Relaxed structures: TaNi6In

In TaNi6In, one Ni atom in 24 (next to 2 In, 8 Ni and 2 Ta) was replaced by Mn, Co or Ag. All runs used one cell of 32 atoms, in which the atoms and the lattice relaxed.

TaNi6In (P4/mmm), relaxed in HSE06:
{"group": "P4/mmm", "cell": {"a": 3.661, "c": 7.311}, "sites": [["In", "1b", 0, 0, 0.5], ["Ni", "1c", 0.5, 0.5, 0], ["Ni", "1d", 0.5, 0.5, 0.5], ["Ni", "4i", 0, 0.5, 0.2389], ["Ta", "1a", 0, 0, 0]]}

Mn substituting for Ni (next to 2 In, 8 Ni and 2 Ta) in TaNi6In (P4/mmm), 1 in 24, spin-polarized, relaxed in r2SCAN:
32
Lattice="7.2843 0 0 0 -7.3788 0 3.6422 -3.6894 -7.3792" pbc="T T T"
Ta 7.284 -11.06 -7.367
Ta 7.284 -7.387 -7.367
Ni 7.284 -9.223 -5.622
Ni 5.44 -7.358 -5.613
Ni 9.128 -7.358 -5.613
Ni 3.642 -5.534 -5.62
Ni 7.284 -5.534 -5.61
Ni 5.44 -3.71 -5.613
Ni 9.128 -3.71 -5.613
Mn 3.642 -9.223 -5.523
In 7.284 -7.405 -3.707
Ni 5.504 -5.534 -3.699
Ni 9.064 -5.534 -3.699
In 7.284 -3.663 -3.707
Ni 1.862 -1.845 -3.664
Ni 5.422 -1.845 -3.664
In 3.642 -7.308 -3.642
In 3.642 -3.76 -3.642
Ni 1.822 -7.377 -1.773
Ni 5.462 -7.377 -1.773
Ni 7.284 -5.534 -1.782
Ni 1.822 -3.691 -1.773
Ni 5.462 -3.691 -1.773
Ni 3.642 -1.845 -1.769
Ni 7.284 -1.845 -1.786
Ni 3.642 -5.534 -1.742
Ta 7.284 -3.634 -0.057
Ta 7.284 -0.055 -0.057
Ni 1.794 -5.534 -0.013
Ni 5.49 -5.534 -0.013
Ni 1.837 -1.845 -0.006
Ni 5.447 -1.845 -0.006

Mn substituting for Ni (next to 2 In, 8 Ni and 2 Ta) in TaNi6In (P4/mmm), 1 in 24, spin-polarized, relaxed in PBEsol:
32
Lattice="7.2779 0 0 0 -7.3349 0 3.639 -3.6674 -7.3313" pbc="T T T"
Ta 7.278 -10.997 -7.322
Ta 7.278 -7.341 -7.322
Ni 7.278 -9.169 -5.578
Ni 5.441 -7.323 -5.57
Ni 9.115 -7.323 -5.57
Ni 3.639 -5.501 -5.578
Ni 7.278 -5.501 -5.567
Ni 5.441 -3.679 -5.57
Ni 9.115 -3.679 -5.57
Mn 3.639 -9.169 -5.517
In 7.278 -7.359 -3.676
Ni 5.491 -5.501 -3.672
Ni 9.065 -5.501 -3.672
In 7.278 -3.643 -3.676
Ni 1.859 -1.834 -3.657
Ni 5.419 -1.834 -3.657
In 3.639 -7.283 -3.635
In 3.639 -3.72 -3.635
Ni 1.821 -7.336 -1.765
Ni 5.456 -7.336 -1.765
Ni 7.278 -5.501 -1.773
Ni 1.821 -3.667 -1.765
Ni 5.456 -3.667 -1.765
Ni 3.639 -1.834 -1.761
Ni 7.278 -1.834 -1.767
Ni 3.639 -5.501 -1.743
Ni 1.801 -5.501 -0.008
Ni 5.477 -5.501 -0.008
Ta 7.278 -3.634 -0.036
Ni 1.833 -1.834 -0.002
Ni 5.445 -1.834 -0.002
Ta 7.278 -0.033 -0.036

Co substituting for Ni (next to 2 In, 8 Ni and 2 Ta) in TaNi6In (P4/mmm), 1 in 24, relaxed in r2SCAN:
32
Lattice="7.354 0 0 0 -7.3168 0 3.677 -3.6584 -7.2868" pbc="T T T"
Ta 3.677 -10.948 -7.268
Ta 3.677 -7.344 -7.268
Ni 5.516 -5.488 -7.28
Ni 9.192 -5.488 -7.28
Co 3.677 -9.146 -5.567
Ni 7.354 -9.146 -5.532
Ni 5.523 -7.321 -5.531
Ni 9.185 -7.321 -5.531
Ni 3.677 -5.488 -5.539
Ni 7.354 -5.488 -5.526
Ni 5.523 -3.655 -5.531
Ni 9.185 -3.655 -5.531
In 3.677 -7.321 -3.653
In 3.677 -3.654 -3.653
Ni 1.844 -9.146 -3.645
Ni 5.51 -9.146 -3.645
In 7.354 -7.322 -3.639
Ni 5.516 -5.488 -3.645
Ni 9.192 -5.488 -3.645
In 7.354 -3.653 -3.639
Ni 1.839 -7.321 -1.754
Ni 5.515 -7.321 -1.754
Ni 3.677 -5.488 -1.76
Ni 7.354 -5.488 -1.761
Ni 1.839 -3.654 -1.754
Ni 5.515 -3.654 -1.754
Ni 3.677 -1.829 -1.753
Ni 7.354 -1.829 -1.742
Ni 1.855 -5.488 -0.004
Ni 5.499 -5.488 -0.004
Ta 3.677 -3.654 -0.001
Ta 3.677 -0.004 -0.001

Co substituting for Ni (next to 2 In, 8 Ni and 2 Ta) in TaNi6In (P4/mmm), 1 in 24, relaxed in PBEsol:
32
Lattice="7.3284 0 0 0 -7.2908 0 3.6642 -3.6454 -7.2713" pbc="T T T"
Ta 3.664 -10.91 -7.253
Ta 3.664 -7.317 -7.253
Ni 5.497 -5.468 -7.265
Ni 9.16 -5.468 -7.265
Co 3.664 -9.114 -5.553
Ni 7.328 -9.114 -5.519
Ni 5.504 -7.295 -5.518
Ni 9.153 -7.295 -5.518
Ni 3.664 -5.468 -5.526
Ni 7.328 -5.468 -5.514
Ni 5.504 -3.642 -5.518
Ni 9.153 -3.642 -5.518
In 3.664 -7.296 -3.646
In 7.328 -7.296 -3.631
Ni 1.832 -5.468 -3.637
Ni 5.496 -5.468 -3.637
In 3.664 -3.641 -3.646
In 7.328 -3.64 -3.631
Ni 1.836 -1.823 -3.637
Ni 5.492 -1.823 -3.637
Ni 1.833 -7.295 -1.752
Ni 5.495 -7.295 -1.752
Ni 3.664 -5.468 -1.758
Ni 7.328 -5.468 -1.758
Ni 1.833 -3.641 -1.752
Ni 5.495 -3.641 -1.752
Ni 3.664 -1.823 -1.751
Ni 7.328 -1.823 -1.74
Ni 1.848 -5.468 -0.003
Ni 5.48 -5.468 -0.003
Ta 3.664 -3.642 -0.001
Ta 3.664 -0.004 -0.001

Ag substituting for Ni (next to 2 In, 8 Ni and 2 Ta) in TaNi6In (P4/mmm), 1 in 24, relaxed in r2SCAN:
32
Lattice="7.3037 0 0 0 -7.3972 0 3.6518 -3.6986 -7.3958" pbc="T T T"
Ta 7.304 -11.088 -7.395
Ta 7.304 -7.405 -7.395
Ni 7.304 -9.246 -5.627
Ni 5.491 -7.346 -5.635
Ni 9.116 -7.346 -5.635
Ni 3.652 -5.548 -5.631
Ni 7.304 -5.548 -5.64
Ni 5.491 -3.749 -5.635
Ni 9.116 -3.749 -5.635
Ag 3.652 -9.246 -5.528
In 7.304 -7.397 -3.711
Ni 5.504 -5.548 -3.702
Ni 9.103 -5.548 -3.702
In 7.304 -3.699 -3.711
In 3.652 -7.332 -3.641
In 3.652 -3.764 -3.641
Ni 1.808 -1.849 -3.63
Ni 5.495 -1.849 -3.63
Ni 1.822 -7.392 -1.774
Ni 5.482 -7.392 -1.774
Ni 3.652 -5.548 -1.751
Ni 7.304 -5.548 -1.765
Ni 1.822 -3.704 -1.774
Ni 5.482 -3.704 -1.774
Ni 3.652 -1.849 -1.776
Ni 7.304 -1.849 -1.801
Ta 7.304 -3.628 -0.063
Ta 7.304 -0.071 -0.063
Ni 1.829 -5.548 -0.031
Ni 5.474 -5.548 -0.031
Ni 1.835 -1.849 -0.022
Ni 5.469 -1.849 -0.022

Ag substituting for Ni (next to 2 In, 8 Ni and 2 Ta) in TaNi6In (P4/mmm), 1 in 24, relaxed in PBEsol:
32
Lattice="7.2804 0 0 0 -7.3694 0 3.6402 -3.6847 -7.3723" pbc="T T T"
Ta 7.28 -11.047 -7.371
Ta 7.28 -7.377 -7.371
Ni 7.28 -9.212 -5.607
Ni 5.473 -7.321 -5.614
Ni 9.088 -7.321 -5.614
Ni 3.64 -5.527 -5.611
Ni 7.28 -5.527 -5.619
Ni 5.473 -3.733 -5.614
Ni 9.088 -3.733 -5.614
Ag 3.64 -9.212 -5.514
In 7.28 -7.369 -3.699
Ni 5.485 -5.527 -3.69
Ni 9.076 -5.527 -3.69
In 7.28 -3.685 -3.699
In 3.64 -7.307 -3.631
In 3.64 -3.747 -3.631
Ni 1.803 -1.842 -3.623
Ni 5.477 -1.842 -3.623
Ni 1.817 -7.365 -1.769
Ni 5.464 -7.365 -1.769
Ni 7.28 -5.527 -1.762
Ni 1.817 -3.689 -1.769
Ni 5.464 -3.689 -1.769
Ni 3.64 -1.842 -1.772
Ni 7.28 -1.842 -1.796
Ni 3.64 -5.527 -1.748
Ta 7.28 -3.616 -0.06
Ta 7.28 -0.068 -0.06
Ni 1.823 -5.527 -0.03
Ni 5.457 -5.527 -0.03
Ni 1.829 -1.842 -0.02
Ni 5.452 -1.842 -0.02

Ag substituting for Ni (next to 2 In, 8 Ni and 2 Ta) in TaNi6In (P4/mmm), 1 in 24, relaxed in HSE06:
32
Lattice="7.2965 0 0 0 -7.3917 0 3.6482 -3.6959 -7.4048" pbc="T T T"
Ta 7.296 -11.077 -7.4
Ta 7.296 -7.402 -7.4
Ni 5.485 -7.343 -5.653
Ni 9.108 -7.343 -5.653
Ni 3.648 -5.544 -5.652
Ni 7.296 -5.544 -5.659
Ni 5.485 -3.744 -5.653
Ni 9.108 -3.744 -5.653
Ni 7.296 -9.24 -5.645
Ag 3.648 -9.24 -5.536
In 7.296 -7.393 -3.718
Ni 5.5 -5.544 -3.708
Ni 9.093 -5.544 -3.708
In 7.296 -3.694 -3.718
In 3.648 -7.321 -3.64
In 3.648 -3.766 -3.64
Ni 1.81 -1.848 -3.637
Ni 5.486 -1.848 -3.637
Ni 1.82 -7.386 -1.764
Ni 5.476 -7.386 -1.764
Ni 7.296 -5.544 -1.758
Ni 1.82 -3.702 -1.764
Ni 5.476 -3.702 -1.764
Ni 3.648 -1.848 -1.765
Ni 7.296 -1.848 -1.795
Ni 3.648 -5.544 -1.742
Ta 7.296 -3.618 -0.071
Ta 7.296 -0.078 -0.071
Ni 1.827 -5.544 -0.027
Ni 5.47 -5.544 -0.027
Ni 1.831 -1.848 -0.021
Ni 5.466 -1.848 -0.021
